Relaxed structures from a DFT study of these cases:
- an O vacancy near the interface of amorphous Al2O3 on amorphous In3GaZn2O8
- an O vacancy with added H near the interface of amorphous Al2O3 on amorphous In3GaZn2O8

They can include metastable forms and reference structures, such as a clean host or a free molecule. Learned potentials proposed many of the starting structures, and made any amorphous part.

A periodic cell (Al52Ga10HIn30O157Zn20, charge +2, net moment 1 μB), relaxed in r2SCAN:
270
Lattice="11 0 0 0 11 0 0 0 26.1985" pbc="T T T"
O 0.325 10.07 0.23
O 7.539 9.479 0.256
In 8.253 3.505 0.388
In 2.576 3.776 0.62
O 5.562 7.169 0.612
Zn 6.878 0.228 0.77
Zn 3.584 0.36 0.769
O 9.262 5.156 1.013
Ga 5.753 5.285 1.019
O 5.995 3.215 1.126
In 3.496 7.468 1.093
In 9.393 9.104 1.076
O 1.341 7.74 1.172
O 3.878 5.232 1.416
In 0.105 6.05 1.407
Zn 0.073 2.512 1.588
O 9.22 2.232 1.709
O 3.285 9.683 1.727
O 3.305 2.068 1.909
Zn 1.356 9.701 1.956
O 1.075 4.032 2.286
O 5.824 0.143 2.421
O 9.454 7.502 2.431
O 0.883 0.86 2.509
O 8.869 10.497 2.608
O 6.56 5.636 2.731
Zn 8.492 5.719 2.697
In 5.349 2.162 2.757
O 3.981 7.278 3.165
Ga 10.377 0.163 3.397
Zn 4.134 5.192 3.409
Ga 2.334 1.598 3.46
Zn 8.91 2.764 3.518
In 4.307 9.492 3.547
O 0.575 6.559 3.65
O 0.263 9.496 3.652
O 7.195 2.027 3.876
O 9.481 4.527 4.028
Ga 10.204 7.782 4.141
In 7.281 10.755 4.088
O 4.693 3.517 4.203
Zn 2.328 7.149 4.231
O 6.187 8.966 4.156
O 3.414 0.332 4.282
In 0.675 4.487 4.33
In 6.466 6.932 4.486
O 10.035 1.464 4.601
O 2.687 5.331 4.842
O 1.772 2.609 4.917
O 8.565 7.177 5.054
O 2.959 8.706 5.215
Zn 1.223 9.552 5.379
In 6.321 2.9 5.574
O 6.885 4.997 5.601
O 6.208 0.59 5.79
O 10.831 8.204 5.943
O 8.547 10.226 5.857
Zn 4.22 0.558 6
In 8.971 5.021 6.06
In 3.142 3.914 6.207
O 0.123 4.892 6.335
O 5.4 7.072 6.297
In 9.241 1.118 6.487
Zn 1.26 1.618 6.575
O 4.519 2.401 6.637
O 8.123 2.96 6.759
In 8.852 8.405 6.917
O 1.321 10.689 6.907
Zn 0.394 6.633 7.047
In 3.898 8.181 7.047
Zn 5.943 5.494 7.232
O 4.439 10.241 7.479
O 10.69 1.996 7.564
In 6.606 10.751 7.64
O 9.351 6.451 7.698
O 2.163 2.876 7.833
O 4.186 4.822 7.927
O 1.806 7.805 7.885
Ga 0.969 9.517 8.247
O 7.268 8.886 8.288
O 8.396 0.643 8.398
In 4.067 2.527 8.705
O 10.213 9.246 8.827
O 5.96 1.528 8.897
In 7.729 2.751 8.871
O 6.814 4.79 8.866
In 0.383 3.09 9.135
O 4.465 8.008 9.169
Zn 8.601 5.579 9.263
In 4.008 10.086 9.555
O 9.402 3.816 9.749
Zn 2.198 7.597 9.839
In 4.763 5.342 9.852
O 1.909 9.683 9.886
O 3.421 0.989 9.979
In 9.407 0.117 10.119
In 6.467 8.179 10.098
Ga 10.036 8.109 10.341
O 0.007 1.367 10.437
O 1.744 3.98 10.436
O 8.424 7.189 10.43
O 4.578 3.379 10.611
O 0.427 6.995 10.61
Zn 1.704 0.59 10.722
Zn 6.013 1.189 10.836
O 5.772 10.122 10.79
O 7.958 1.571 10.932
O 3.12 6.4 10.967
O 5.974 6.369 11.196
O 9.775 9.556 11.52
Ga 3.005 3.228 11.576
In 9.219 2.918 11.889
In 1.249 5.516 11.877
Zn 7.872 6.316 12.15
O 2.373 1.657 12.376
O 10.845 3.997 12.44
O 7.935 4.487 12.613
In 4.402 6.663 12.618
O 5.094 1.154 12.729
H 4.107 1.283 12.664
O 3.171 4.608 12.834
Zn 5.386 10.109 12.826
O 5.764 8.258 12.943
O 10.12 1.441 13.309
Ga 9.883 9.001 13.295
O 8.577 7.66 13.403
Ga 0.949 1.515 13.583
In 2.495 9.407 13.604
O 0.578 8.412 13.738
O 0.792 5.707 13.999
O 3.204 7.443 14.044
O 5.636 3.794 14.239
Al 10.921 4.214 14.176
Ga 5.897 1.96 14.275
Al 7.497 4.161 14.288
O 7.696 2.33 14.367
O 1.405 0 14.502
Zn 3.768 4.271 14.581
In 7.038 8.439 14.602
O 6.329 10.486 14.588
O 1.023 2.952 14.733
O 9.392 9.941 14.82
O 9.385 4.447 15.026
Al 0.721 7.124 14.96
In 9.177 1.056 15.196
O 7.224 5.674 15.333
O 3.03 9.351 15.703
O 10.134 7.252 15.817
O 4 5.76 15.943
Al 8.926 5.941 15.948
Al 3.57 7.615 15.914
O 5.222 1.522 15.962
O 5.56 7.655 15.969
Al 1.816 10.524 16.233
Al 6.144 0.01 16.277
O 3.023 3.512 16.309
O 1.849 6.872 16.264
Al 9.721 8.961 16.304
Al 5.725 5.841 16.425
Al 1.205 2.635 16.527
O 10.385 2.076 16.646
O 8.018 8.477 16.594
Al 2.314 5.194 16.739
O 7.815 0.387 16.761
O 2.044 1.134 16.863
O 0.268 9.719 16.897
Al 4.539 2.832 17.012
O 0.627 4.323 17.007
O 5.721 4.156 17.224
Al 9.757 3.575 17.396
O 5.468 9.821 17.373
O 8.861 5.153 17.522
Al 6.501 8.256 17.505
O 8.024 2.868 17.804
O 3.812 7.747 17.876
O 6.597 6.396 17.968
Al 7.25 4.439 18.126
O 2.57 10.25 18.199
Al 7.884 1.211 18.334
Al 4.064 9.402 18.359
O 4.167 2.012 18.484
O 2.521 5.296 18.478
Al 0.808 9.622 18.649
Al 2.499 1.11 18.727
O 1.397 2.582 18.769
Al 2.673 6.964 18.977
Al 1.086 4.373 19.132
O 6.435 0.601 19.155
O 10.173 3.498 19.182
O 1.294 8.008 19.16
O 6.797 8.55 19.246
O 10.119 9.104 19.247
O 9.306 0.883 19.342
O 0.775 0.221 19.532
Al 10.855 1.855 19.535
O 0.012 5.76 19.453
Al 7.185 6.82 19.703
O 7.481 4.744 19.872
Al 10.634 7.452 19.912
Al 5.039 1.542 19.991
Al 9.407 5.051 19.973
O 8.896 6.822 20.037
O 4.504 9.371 20.14
Al 6.349 10.002 20.301
Al 9.446 10.357 20.256
O 3.303 0.879 20.423
O 3.399 6.797 20.567
O 1.814 4.315 20.908
O 5.899 6.401 20.867
O 5.885 2.844 20.962
O 7.942 10.231 21.071
O 0.417 1.914 21.262
Al 6.101 4.647 21.32
Al 4.801 7.777 21.309
O 5.537 0.375 21.391
Al 0.934 0.199 21.45
O 2.035 9.819 21.537
Al 3.752 10.47 21.498
O 9.809 4.647 21.647
O 0.118 7.439 21.627
Al 2.915 5.507 21.657
O 10.387 10.417 21.724
O 6.149 8.798 21.965
Al 1.344 3.097 22.098
O 4.336 4.583 22.206
Al 6.482 1.688 22.294
Al 1.666 8.165 22.393
Al 0.086 5.768 22.538
O 3.6 8.308 22.583
O 8.146 2.28 22.679
Al 7.536 9.58 22.661
O 7.157 4.855 22.817
O 1.864 6.321 22.813
O 2.734 2.413 23.008
Al 8.777 4.062 22.963
O 0.623 4.061 23.332
O 3.942 10.918 23.301
O 0.978 0.421 23.425
Al 10.434 10.019 23.428
Al 4.115 3.4 23.505
O 8.961 8.913 23.479
O 7.008 0.09 23.572
O 5.562 2.386 23.679
O 9.825 5.895 23.806
Al 2.609 0.86 23.883
O 0.713 8.813 23.87
O 4.982 6.454 24.063
Al 6.529 5.774 24.217
Al 4.11 7.917 24.209
Al 8.501 1.478 24.254
Al 5.378 10.809 24.341
Al 9.232 7.39 24.426
O 9.805 0.322 24.582
O 9.309 3.358 24.593
O 7.53 7.125 24.835
O 5.352 9.107 24.818
Al 0.032 3.885 24.956
O 3.995 3.404 25.288
Al 0.491 0.621 25.38
O 2.787 8.047 25.35
O 2.308 0.62 25.562
Al 5.668 2.597 25.574
O 6.583 4.615 25.556
Al 0.995 8.413 25.628
O 7.431 1.78 25.653
O 5.154 0.773 25.825
O 0.437 2.359 25.844
O 10.242 7.76 25.825
Al 6.523 8.218 25.813
O 1.006 4.97 25.966

A periodic cell (Al52Ga10HIn30O157Zn20, charge +3), relaxed in r2SCAN:
270
Lattice="11 0 0 0 11 0 0 0 26.1985" pbc="T T T"
O 7.505 9.442 0.236
O 0.325 10.131 0.198
In 8.3 3.464 0.304
In 2.515 3.778 0.555
O 5.583 7.105 0.611
Zn 3.535 0.402 0.729
Zn 6.853 0.183 0.808
Ga 5.724 5.214 1.021
O 9.237 5.152 0.976
In 3.505 7.44 1.04
In 9.361 9.154 1.083
O 5.96 3.173 1.163
O 1.355 7.781 1.194
O 3.844 5.209 1.399
In 0.055 6.112 1.362
Zn 0.03 2.566 1.53
O 9.19 2.229 1.734
O 3.245 9.722 1.657
O 3.278 2.092 1.889
Zn 1.316 9.756 1.922
O 1.051 4.037 2.266
O 9.323 7.525 2.418
O 5.801 0.092 2.463
O 0.833 0.871 2.494
Zn 8.413 5.72 2.627
O 8.746 10.557 2.574
In 5.277 2.124 2.788
O 6.485 5.6 2.774
O 3.993 7.294 3.118
Ga 10.27 0.236 3.33
Ga 2.293 1.604 3.406
Zn 4.119 5.216 3.374
In 4.314 9.571 3.416
Zn 8.825 2.769 3.523
O 0.469 6.565 3.585
O 0.103 9.523 3.554
O 7.118 1.985 3.924
O 9.392 4.543 3.982
Zn 2.243 7.168 3.995
Ga 10.098 7.801 4.104
O 3.534 0.468 4.23
In 7.241 10.717 4.161
O 4.642 3.537 4.253
In 0.612 4.499 4.266
O 6.068 8.98 4.306
In 6.398 6.935 4.505
O 9.973 1.472 4.623
O 1.728 2.617 4.847
O 2.647 5.402 4.818
O 2.787 8.813 4.919
O 8.492 7.198 5.063
Zn 1.054 9.63 5.242
In 6.325 2.925 5.595
O 6.803 5.034 5.657
O 8.618 10.163 5.809
O 6.242 0.538 5.944
O 10.823 8.192 5.889
Zn 4.254 0.551 5.999
In 3.179 3.847 6.008
In 8.923 5.074 5.995
O 0.067 4.848 6.261
O 5.283 7.079 6.36
In 9.154 1.053 6.507
Zn 1.131 1.636 6.459
O 4.58 2.405 6.702
O 8.168 3.002 6.693
In 3.718 8.265 6.659
O 1.345 10.682 6.791
Zn 0.36 6.601 6.896
In 8.837 8.412 6.968
Zn 5.885 5.512 7.294
O 4.244 10.122 7.484
O 10.65 1.836 7.63
O 2.123 2.921 7.639
O 9.362 6.458 7.619
O 1.9 7.754 7.782
In 6.446 10.667 7.82
O 4.251 4.816 8.135
Ga 0.956 9.498 8.115
O 8.18 0.745 8.409
O 7.2 8.812 8.363
In 3.935 2.692 8.674
O 10.266 9.082 8.722
In 8.037 2.924 8.791
O 6.972 4.821 8.873
In 0.457 3.019 9.105
O 5.34 0.955 9.21
Zn 8.774 5.71 9.282
In 3.72 10.662 9.515
Zn 2.178 7.11 9.562
O 9.636 3.996 9.661
O 1.844 9.782 9.722
H 4.327 8.214 9.781
In 5.15 5.206 10.043
O 2.749 1.449 10.167
In 8.994 0.2 10.326
O 1.851 3.985 10.303
O 4.682 8.915 10.345
Ga 10.326 8.169 10.379
O 10.651 1.458 10.489
O 8.73 7.224 10.52
In 6.945 8.451 10.464
O 4.729 3.269 10.599
O 0.62 6.91 10.637
O 7.827 2.08 10.727
Zn 1.077 0.239 10.838
O 3.392 6.372 10.827
Zn 5.972 1.718 10.98
O 7.27 10.385 11.073
O 6.177 6.554 11.197
Ga 3.012 2.905 11.351
O 10.171 9.645 11.52
In 9.314 2.979 11.842
In 1.438 5.367 11.9
Zn 8.092 6.295 12.2
In 4.532 7.426 12.27
O 10.893 4.049 12.43
O 1.947 0.356 12.538
O 7.951 4.479 12.559
O 5.264 1.222 12.7
O 2.906 4.003 12.773
O 6.096 8.642 12.753
Zn 6.193 10.553 12.762
O 9.931 1.377 13.274
Ga 9.94 9.045 13.293
O 8.65 7.704 13.381
Ga 0.727 1.229 13.687
O 0.597 8.337 13.693
O 3.347 7.804 13.843
In 2.276 9.643 13.762
O 1.011 5.615 14.06
Ga 5.847 2.062 14.229
O 5.649 3.902 14.158
Al 10.998 4.181 14.175
Al 7.514 4.198 14.251
Zn 3.785 4.333 14.408
O 7.66 2.406 14.485
O 0.972 2.782 14.647
In 7.13 8.49 14.623
O 6.532 10.524 14.695
O 9.373 9.9 14.842
O 9.429 4.517 14.918
Al 0.709 7.081 14.932
O 0.975 10.898 14.888
In 9.074 1.038 15.245
O 7.253 5.723 15.284
O 3.013 9.448 15.745
O 4.003 5.824 15.768
O 10.155 7.234 15.801
Al 3.604 7.703 15.842
O 5.215 1.561 15.937
Al 8.948 5.929 15.919
O 5.578 7.707 15.91
O 3.01 3.546 16.213
O 1.901 6.945 16.182
Al 6.155 0.074 16.317
Al 5.724 5.865 16.334
Al 9.738 8.939 16.338
Al 1.747 10.512 16.448
Al 1.183 2.62 16.45
O 10.351 2.082 16.645
Al 2.315 5.218 16.638
O 8.047 8.447 16.637
O 7.822 0.379 16.861
O 2.048 1.173 16.936
O 0.624 4.313 16.917
Al 4.502 2.864 16.966
O 0.217 9.657 17.066
O 5.694 4.194 17.155
Al 9.722 3.547 17.433
O 5.46 9.849 17.374
O 8.841 5.125 17.473
Al 6.495 8.274 17.498
O 7.979 2.868 17.845
O 3.818 7.775 17.835
O 6.574 6.408 17.932
Al 7.214 4.458 18.091
O 2.531 10.252 18.248
Al 7.869 1.224 18.406
O 2.499 5.322 18.393
Al 4.054 9.425 18.354
O 4.161 2.066 18.475
Al 2.49 1.166 18.759
O 1.374 2.608 18.844
Al 0.779 9.605 18.787
Al 2.686 6.972 18.935
Al 1.114 4.391 19.132
O 6.41 0.593 19.196
O 10.13 3.497 19.209
O 1.295 7.979 19.215
O 6.778 8.55 19.25
O 9.284 0.901 19.42
O 10.118 9.092 19.392
O 0.001 5.734 19.493
O 0.75 0.237 19.603
Al 10.84 1.872 19.587
Al 7.175 6.815 19.677
O 7.453 4.746 19.85
Al 5.016 1.545 19.972
Al 9.387 5.035 20.017
O 8.881 6.801 20.039
Al 10.621 7.427 19.96
O 4.487 9.378 20.141
Al 6.332 9.993 20.32
Al 9.425 10.374 20.326
O 3.314 0.883 20.415
O 3.431 6.778 20.513
O 5.865 2.845 20.942
O 1.847 4.326 20.888
O 5.905 6.405 20.863
O 7.915 10.218 21.115
O 0.386 1.941 21.317
Al 6.08 4.654 21.291
Al 4.794 7.777 21.273
O 5.508 0.365 21.427
Al 0.89 0.223 21.516
Al 3.731 10.468 21.513
Al 2.941 5.518 21.631
O 2.004 9.841 21.565
O 9.741 4.672 21.729
O 0.096 7.422 21.673
O 10.348 10.444 21.799
O 6.128 8.776 21.969
Al 1.379 3.112 22.087
O 4.346 4.582 22.195
Al 6.404 1.701 22.258
Al 1.658 8.169 22.403
Al 0.135 5.766 22.565
O 3.6 8.307 22.557
O 8.098 2.138 22.68
Al 7.531 9.497 22.676
O 7.131 4.777 22.799
O 1.915 6.345 22.788
Al 8.682 3.864 22.893
O 2.764 2.4 22.969
O 0.694 4.094 23.309
O 3.91 10.894 23.341
O 0.962 0.442 23.466
Al 4.119 3.402 23.499
O 8.964 8.85 23.506
Al 10.418 9.985 23.476
O 5.554 2.363 23.684
O 7.003 10.974 23.651
Al 2.601 0.89 23.896
O 0.715 8.809 23.889
O 10.133 5.933 24.02
O 4.999 6.418 24.073
Al 8.318 1.216 24.227
Al 6.535 5.701 24.214
Al 4.1 7.869 24.177
Al 5.344 10.743 24.373
O 9.251 3.498 24.543
Al 9.284 7.355 24.485
O 9.761 0.287 24.597
O 7.569 7.036 24.831
O 5.338 9.04 24.821
Al 10.93 4.151 24.879
Al 0.439 0.735 25.347
O 3.985 3.397 25.278
O 2.783 8.03 25.331
O 2.259 0.79 25.58
Al 5.654 2.587 25.59
O 6.548 4.533 25.555
Al 1.002 8.448 25.644
O 7.414 1.736 25.663
O 5.142 0.744 25.837
O 0.328 2.493 25.791
Al 6.53 8.144 25.788
O 10.242 7.805 25.902
O 1.02 5.063 25.97

A periodic cell (Al52Ga10HIn30O157Zn20, charge +3), relaxed in r2SCAN:
270
Lattice="11 0 0 0 11 0 0 0 26.1985" pbc="T T T"
O 7.521 9.448 0.247
O 0.334 10.127 0.203
In 8.287 3.477 0.327
In 2.525 3.784 0.565
O 5.577 7.112 0.597
Zn 3.55 0.399 0.745
Zn 6.877 0.198 0.802
Ga 5.732 5.229 1.028
O 9.249 5.158 0.969
In 3.507 7.447 1.057
In 9.384 9.154 1.083
O 5.975 3.189 1.164
O 1.362 7.783 1.192
O 3.853 5.213 1.406
In 0.074 6.106 1.375
Zn 0.041 2.562 1.542
O 9.2 2.236 1.726
O 3.267 9.716 1.669
O 3.299 2.1 1.886
Zn 1.338 9.756 1.926
O 1.065 4.037 2.268
O 9.376 7.518 2.41
O 5.821 0.101 2.454
O 0.855 0.87 2.491
Zn 8.441 5.726 2.634
O 8.789 10.561 2.564
In 5.3 2.13 2.788
O 6.513 5.614 2.765
O 4.015 7.288 3.126
Ga 10.304 0.227 3.351
Ga 2.313 1.613 3.401
Zn 4.129 5.21 3.385
In 4.333 9.558 3.436
Zn 8.862 2.78 3.519
O 0.519 6.563 3.589
O 0.143 9.519 3.564
O 7.152 2.006 3.901
O 9.432 4.552 3.985
Zn 2.286 7.165 4.051
Ga 10.148 7.792 4.099
In 7.268 10.722 4.124
O 3.539 0.459 4.214
O 4.668 3.538 4.255
In 0.65 4.5 4.282
O 6.11 8.975 4.285
In 6.418 6.933 4.511
O 10.015 1.494 4.614
O 1.765 2.628 4.844
O 2.672 5.388 4.833
O 8.531 7.195 5.043
O 2.849 8.803 4.961
Zn 1.111 9.612 5.244
In 6.345 2.928 5.579
O 6.846 5.037 5.652
O 8.671 10.178 5.744
O 6.261 0.556 5.881
O 10.87 8.175 5.89
Zn 4.25 0.56 5.98
In 8.963 5.08 5.999
In 3.209 3.862 6.06
O 0.104 4.856 6.28
O 5.27 7.04 6.342
Zn 1.153 1.623 6.424
In 9.157 1.057 6.482
O 4.606 2.388 6.697
O 8.174 2.997 6.702
In 3.756 8.268 6.739
O 1.361 10.686 6.786
In 8.893 8.419 6.905
Zn 0.423 6.599 6.958
Zn 5.902 5.489 7.282
O 4.272 10.166 7.464
O 10.662 1.823 7.582
O 2.141 2.867 7.641
O 9.388 6.465 7.621
O 1.92 7.786 7.804
In 6.453 10.713 7.753
O 4.266 4.753 8.093
Ga 0.961 9.499 8.096
O 7.202 8.824 8.166
O 8.199 0.725 8.407
In 3.945 2.618 8.679
O 10.264 9.119 8.718
In 8.007 2.89 8.798
O 6.961 4.801 8.885
In 0.437 2.974 9.066
O 5.4 0.963 9.207
Zn 8.774 5.686 9.261
In 3.843 10.553 9.567
O 9.622 3.962 9.658
Zn 2.313 7.55 9.739
O 1.883 9.709 9.727
In 5.096 5.211 10.012
O 2.837 1.334 10.193
In 6.85 8.409 10.171
O 4.661 8.785 10.214
In 8.986 0.15 10.343
O 1.859 3.827 10.283
Ga 10.304 8.163 10.357
O 10.659 1.411 10.461
O 8.7 7.234 10.459
O 4.72 3.27 10.599
O 0.667 6.988 10.63
O 7.84 2.021 10.75
Zn 1.119 0.229 10.78
O 3.316 6.283 10.851
Zn 5.968 1.754 10.986
O 6.181 6.591 11.133
O 7.3 10.207 11.088
Ga 3.033 2.808 11.373
O 10.182 9.624 11.533
In 1.45 5.314 11.724
In 9.304 3.009 11.822
In 4.498 7.576 11.986
Zn 8.009 6.343 12.141
O 10.868 4.13 12.387
O 1.906 0.36 12.532
O 7.919 4.509 12.525
O 5.274 1.221 12.694
Zn 6.197 10.532 12.714
O 2.847 3.933 12.77
O 5.723 8.723 13.047
O 9.905 1.408 13.254
Ga 9.865 9.038 13.285
O 8.521 7.757 13.36
H 2.493 6.987 13.579
O 3.179 7.676 13.642
Ga 0.691 1.265 13.669
O 0.524 8.345 13.773
In 2.167 9.665 13.752
O 1.062 5.688 14.041
Al 0.019 4.256 14.122
Ga 5.858 2.039 14.236
O 5.615 3.886 14.156
Al 7.469 4.226 14.211
Zn 3.751 4.29 14.39
O 7.656 2.454 14.501
O 0.941 2.827 14.622
In 7.037 8.522 14.648
O 6.616 10.629 14.686
O 9.382 9.925 14.844
O 9.448 4.59 14.858
O 0.975 10.962 14.905
Al 0.622 7.079 15.01
In 9.032 1.042 15.227
O 7.215 5.723 15.282
O 2.973 9.39 15.675
O 3.961 5.835 15.789
O 10.08 7.248 15.848
Al 8.906 5.915 15.911
O 5.212 1.56 15.951
Al 3.576 7.689 16.023
O 5.52 7.701 15.968
O 3.003 3.539 16.204
O 1.863 6.944 16.221
Al 6.172 0.087 16.33
Al 5.699 5.855 16.339
Al 9.693 8.976 16.347
Al 1.149 2.623 16.417
Al 1.743 10.52 16.45
O 10.326 2.096 16.622
O 7.992 8.501 16.631
Al 2.303 5.2 16.66
O 7.833 0.379 16.893
O 0.633 4.309 16.941
O 2.019 1.189 16.951
Al 4.49 2.856 16.972
O 0.209 9.657 17.059
O 5.673 4.195 17.165
O 5.432 9.857 17.37
Al 9.69 3.524 17.457
O 8.814 5.098 17.455
Al 6.474 8.276 17.52
O 7.954 2.858 17.881
O 6.567 6.406 17.94
O 3.784 7.798 17.893
Al 7.193 4.452 18.103
O 2.528 10.25 18.22
Al 7.861 1.215 18.439
O 2.501 5.325 18.414
Al 4.058 9.453 18.407
O 4.152 2.066 18.486
Al 2.476 1.177 18.772
Al 0.762 9.61 18.786
O 1.369 2.612 18.892
Al 2.66 6.967 18.988
Al 1.105 4.391 19.142
O 6.397 0.578 19.21
O 10.118 3.495 19.221
O 1.28 7.991 19.233
O 6.758 8.548 19.264
O 9.284 0.902 19.442
O 10.103 9.096 19.391
O 10.99 5.74 19.482
O 0.753 0.235 19.609
Al 10.838 1.874 19.616
Al 7.164 6.809 19.689
O 7.446 4.753 19.857
Al 5.009 1.541 19.987
Al 9.381 5.038 20.026
O 8.872 6.804 20.044
Al 10.609 7.43 19.97
O 4.482 9.376 20.17
Al 9.423 10.373 20.343
O 3.312 0.867 20.419
Al 6.329 9.989 20.352
O 3.419 6.782 20.552
O 1.828 4.342 20.911
O 5.894 6.401 20.874
O 5.864 2.839 20.952
O 7.914 10.22 21.13
O 0.38 1.934 21.34
Al 6.075 4.648 21.306
Al 4.797 7.771 21.311
O 5.504 0.362 21.442
Al 0.892 0.218 21.535
Al 3.727 10.462 21.541
O 2.001 9.837 21.573
O 9.748 4.673 21.729
Al 2.933 5.517 21.666
O 0.097 7.412 21.68
O 10.352 10.437 21.811
O 6.136 8.778 21.983
Al 1.372 3.113 22.102
O 4.341 4.575 22.204
Al 6.416 1.691 22.273
Al 1.655 8.171 22.419
Al 0.131 5.761 22.584
O 3.6 8.33 22.574
O 8.107 2.155 22.666
Al 7.532 9.513 22.701
O 7.135 4.788 22.805
O 1.91 6.35 22.82
Al 8.688 3.88 22.901
O 2.761 2.399 22.976
O 0.687 4.091 23.326
O 3.913 10.902 23.357
O 0.969 0.438 23.478
Al 4.121 3.395 23.506
O 8.964 8.856 23.521
Al 10.417 9.989 23.494
O 7.012 0.009 23.649
O 5.559 2.365 23.69
Al 2.603 0.893 23.914
O 0.716 8.809 23.895
O 10.094 5.911 24.019
O 5.005 6.443 24.037
Al 8.357 1.28 24.237
Al 6.533 5.718 24.216
Al 4.111 7.893 24.192
Al 5.357 10.768 24.381
O 9.25 3.447 24.545
Al 9.282 7.354 24.494
O 9.768 0.299 24.607
O 7.566 7.047 24.84
O 5.358 9.061 24.824
Al 10.929 4.123 24.9
O 3.988 3.401 25.282
O 2.794 8.044 25.34
Al 0.447 0.73 25.365
O 2.267 0.784 25.596
Al 5.659 2.598 25.596
O 6.545 4.548 25.551
Al 1.011 8.447 25.649
O 7.416 1.749 25.669
O 5.147 0.758 25.846
O 0.341 2.487 25.8
Al 6.54 8.161 25.8
O 10.253 7.803 25.896
O 1.021 5.059 25.97
